Relaxed structures from a DFT study of BCl3 adsorbed on Si(111), with one Cl on each top Si atom

They can include metastable forms and reference structures, such as a clean host or a free molecule. Learned potentials proposed many of the starting structures, and made any amorphous part.

A slab (BCl12H9Si54), relaxed in r2SCAN+rVV10 with the first 27 atoms held:
76
Lattice="11.531 0 0 -5.7655 9.9862 0 0 0 32" pbc="T T F"
H 1.921 1.11 5
H 5.765 1.11 5
H 9.609 1.11 5
H 0 4.439 5
H 3.843 4.439 5
H 7.687 4.439 5
H -1.922 7.767 5
H 1.921 7.767 5
H 5.765 7.767 5
Si 1.922 1.11 6.495
Si 5.766 1.11 6.495
Si 9.609 1.11 6.495
Si 0 4.438 6.495
Si 3.844 4.438 6.495
Si 7.687 4.438 6.495
Si -1.922 7.767 6.495
Si 1.922 7.767 6.495
Si 5.766 7.767 6.495
Si 0 0 7.28
Si 3.844 0 7.28
Si 7.687 0 7.28
Si -1.922 3.329 7.28
Si 1.922 3.329 7.28
Si 5.766 3.329 7.28
Si -3.844 6.657 7.28
Si 0 6.657 7.28
Si 3.844 6.657 7.28
Si 0.001 0 9.629
Si 3.844 0 9.628
Si 7.687 0 9.629
Si -1.921 3.329 9.629
Si 1.922 3.328 9.629
Si 5.766 3.328 9.629
Si -3.843 6.657 9.629
Si -0.001 6.657 9.629
Si 3.844 6.657 9.628
Si 0 2.219 10.418
Si 3.844 2.219 10.415
Si 7.689 2.219 10.418
Si -1.921 5.547 10.418
Si 1.922 5.547 10.414
Si 5.767 5.547 10.414
Si -3.842 8.876 10.415
Si 0 8.877 10.414
Si 3.845 8.876 10.413
Si 0 2.219 12.774
Si 3.844 2.217 12.77
Si 7.688 2.219 12.774
Si -1.921 5.547 12.774
Si 1.922 5.547 12.768
Si 5.767 5.547 12.768
Si -3.842 8.877 12.769
Si -0.001 8.877 12.769
Si 3.845 8.877 12.768
Si 1.923 1.109 13.543
Si 5.766 1.109 13.543
Si 9.61 1.107 13.544
Si 0.002 4.438 13.545
Si 3.845 4.437 13.535
Si 7.687 4.438 13.544
Si -1.921 7.766 13.543
Si 1.922 7.767 13.534
Si 5.768 7.767 13.535
Cl 1.925 1.109 15.605
Cl 5.766 1.108 15.605
Cl 9.61 1.097 15.607
Cl 0.011 4.442 15.607
Cl 3.846 4.434 15.597
Cl 7.681 4.442 15.607
Cl -1.919 7.767 15.605
Cl 1.918 7.769 15.596
Cl 5.772 7.768 15.597
Cl 2.345 5.796 18.689
Cl 5.359 5.8 18.677
B 3.851 6.668 18.677
Cl 3.849 8.408 18.677

A slab (BCl12H9Si54), relaxed in r2SCAN+rVV10 with the first 27 atoms held:
76
Lattice="11.531 0 0 -5.7655 9.9862 0 0 0 32" pbc="T T F"
H 1.921 1.11 5
H 5.765 1.11 5
H 9.609 1.11 5
H 0 4.439 5
H 3.843 4.439 5
H 7.687 4.439 5
H -1.922 7.767 5
H 1.921 7.767 5
H 5.765 7.767 5
Si 1.922 1.11 6.495
Si 5.766 1.11 6.495
Si 9.609 1.11 6.495
Si 0 4.438 6.495
Si 3.844 4.438 6.495
Si 7.687 4.438 6.495
Si -1.922 7.767 6.495
Si 1.922 7.767 6.495
Si 5.766 7.767 6.495
Si 0 0 7.28
Si 3.844 0 7.28
Si 7.687 0 7.28
Si -1.922 3.329 7.28
Si 1.922 3.329 7.28
Si 5.766 3.329 7.28
Si -3.844 6.657 7.28
Si 0 6.657 7.28
Si 3.844 6.657 7.28
Si 0.001 -0.001 9.629
Si 3.844 0 9.629
Si 7.687 -0.001 9.629
Si -1.921 3.329 9.628
Si 1.923 3.329 9.629
Si 5.765 3.329 9.629
Si -3.844 6.658 9.629
Si 0.001 6.658 9.629
Si 3.844 6.657 9.627
Si 0.001 2.218 10.413
Si 3.845 2.218 10.417
Si 7.688 2.218 10.413
Si -1.921 5.548 10.413
Si 1.923 5.548 10.414
Si 5.766 5.548 10.414
Si -3.843 8.876 10.417
Si 0 8.876 10.417
Si 3.844 8.875 10.414
Si 0.001 2.219 12.767
Si 3.844 2.219 12.774
Si 7.688 2.219 12.767
Si -1.921 5.548 12.767
Si 1.924 5.548 12.769
Si 5.765 5.548 12.769
Si -3.843 8.876 12.774
Si 0 8.876 12.774
Si 3.844 8.875 12.769
Si 1.922 1.11 13.544
Si 5.768 1.11 13.544
Si 9.61 1.108 13.534
Si 0.002 4.438 13.534
Si 3.845 4.438 13.543
Si 7.688 4.438 13.534
Si -1.921 7.765 13.544
Si 1.923 7.766 13.543
Si 5.767 7.766 13.542
Cl 1.914 1.114 15.607
Cl 5.777 1.114 15.607
Cl 9.611 1.103 15.596
Cl 0.007 4.44 15.596
Cl 3.846 4.438 15.604
Cl 7.685 4.44 15.596
Cl -1.92 7.755 15.607
Cl 1.925 7.766 15.604
Cl 5.767 7.766 15.604
Cl -0.415 2.457 18.673
Cl 8.101 2.46 18.673
B -1.922 3.329 18.67
Cl -1.919 5.069 18.674

A slab (BCl12H9Si54), relaxed in r2SCAN+rVV10 with the first 27 atoms held:
76
Lattice="11.531 0 0 -5.7655 9.9862 0 0 0 32" pbc="T T F"
H 1.921 1.11 5
H 5.765 1.11 5
H 9.609 1.11 5
H 0 4.439 5
H 3.843 4.439 5
H 7.687 4.439 5
H -1.922 7.767 5
H 1.921 7.767 5
H 5.765 7.767 5
Si 1.922 1.11 6.495
Si 5.766 1.11 6.495
Si 9.609 1.11 6.495
Si 0 4.438 6.495
Si 3.844 4.438 6.495
Si 7.687 4.438 6.495
Si -1.922 7.767 6.495
Si 1.922 7.767 6.495
Si 5.766 7.767 6.495
Si 0 0 7.28
Si 3.844 0 7.28
Si 7.687 0 7.28
Si -1.922 3.329 7.28
Si 1.922 3.329 7.28
Si 5.766 3.329 7.28
Si -3.844 6.657 7.28
Si 0 6.657 7.28
Si 3.844 6.657 7.28
Si 0.001 0 9.629
Si 7.688 -0.001 9.629
Si -1.921 3.329 9.629
Si 1.922 3.328 9.628
Si 5.767 3.328 9.628
Si -3.842 6.658 9.628
Si -0.001 6.659 9.628
Si 3.844 6.658 9.628
Si -1.921 9.984 9.628
Si 0.001 2.219 10.417
Si 3.845 2.216 10.41
Si 7.689 2.218 10.416
Si -1.921 5.547 10.417
Si 1.921 5.549 10.41
Si 5.768 5.548 10.411
Si -3.843 8.876 10.418
Si 0.001 8.876 10.419
Si 3.845 8.876 10.416
Si 0.001 2.219 12.773
Si 3.845 2.215 12.763
Si 7.689 2.218 12.771
Si -1.92 5.547 12.773
Si 1.92 5.549 12.763
Si 5.771 5.549 12.764
Si -3.843 8.877 12.774
Si 0.001 8.876 12.776
Si 3.845 8.876 12.771
Si 1.924 1.11 13.544
Si 5.767 1.111 13.544
Si 9.611 1.109 13.543
Si 0.003 4.438 13.544
Si 3.846 4.437 13.514
Si 7.689 4.436 13.541
Si -1.921 7.766 13.544
Si 1.925 7.765 13.543
Si 5.766 7.766 13.542
Cl 1.931 1.115 15.605
Cl 5.762 1.123 15.606
Cl 9.611 1.107 15.604
Cl 0.011 4.44 15.605
Cl 3.83 4.426 15.577
Cl 7.677 4.435 15.603
Cl -1.922 7.764 15.606
Cl 1.932 7.756 15.605
Cl 5.76 7.753 15.604
Cl 5.947 5.594 18.695
B 4.411 4.787 18.81
Cl 4.345 3.049 18.878
Cl 2.941 5.716 18.859

A slab (BCl12H9Si54), relaxed in r2SCAN+rVV10 with the first 27 atoms held:
76
Lattice="11.531 0 0 -5.7655 9.9862 0 0 0 32" pbc="T T F"
H 1.921 1.11 5
H 5.765 1.11 5
H 9.609 1.11 5
H 0 4.439 5
H 3.843 4.439 5
H 7.687 4.439 5
H -1.922 7.767 5
H 1.921 7.767 5
H 5.765 7.767 5
Si 1.922 1.11 6.495
Si 5.766 1.11 6.495
Si 9.609 1.11 6.495
Si 0 4.438 6.495
Si 3.844 4.438 6.495
Si 7.687 4.438 6.495
Si -1.922 7.767 6.495
Si 1.922 7.767 6.495
Si 5.766 7.767 6.495
Si 0 0 7.28
Si 3.844 0 7.28
Si 7.687 0 7.28
Si -1.922 3.329 7.28
Si 1.922 3.329 7.28
Si 5.766 3.329 7.28
Si -3.844 6.657 7.28
Si 0 6.657 7.28
Si 3.844 6.657 7.28
Si 0.001 0 9.629
Si 7.688 0 9.629
Si -1.921 3.329 9.63
Si 1.922 3.328 9.628
Si 5.767 3.328 9.628
Si -3.841 6.659 9.628
Si -0.002 6.658 9.628
Si 3.844 6.658 9.628
Si -1.921 9.983 9.628
Si 0.001 2.218 10.417
Si 3.845 2.216 10.409
Si 7.689 2.219 10.417
Si -1.921 5.547 10.419
Si 1.921 5.548 10.41
Si 5.768 5.549 10.41
Si -3.843 8.877 10.419
Si 0.002 8.876 10.419
Si 3.845 8.876 10.417
Si 0.001 2.219 12.773
Si 3.845 2.213 12.762
Si 7.688 2.219 12.773
Si -1.922 5.547 12.776
Si 1.918 5.55 12.762
Si 5.771 5.55 12.762
Si -3.843 8.877 12.776
Si 0.002 8.876 12.776
Si 3.844 8.876 12.773
Si 1.924 1.111 13.545
Si 5.767 1.109 13.543
Si 9.611 1.109 13.543
Si 0.002 4.437 13.543
Si 3.845 4.437 13.508
Si 7.687 4.437 13.545
Si -1.92 7.766 13.546
Si 1.925 7.764 13.545
Si 5.766 7.766 13.543
Cl 1.933 1.123 15.607
Cl 5.76 1.118 15.605
Cl 9.612 1.108 15.605
Cl 0.016 4.439 15.605
Cl 3.846 4.436 15.57
Cl 7.673 4.437 15.607
Cl -1.92 7.766 15.607
Cl 1.933 7.75 15.607
Cl 5.764 7.753 15.605
Cl 5.164 3.29 18.815
Cl 2.209 3.885 18.8
B 3.858 4.441 18.807
Cl 4.203 6.147 18.802
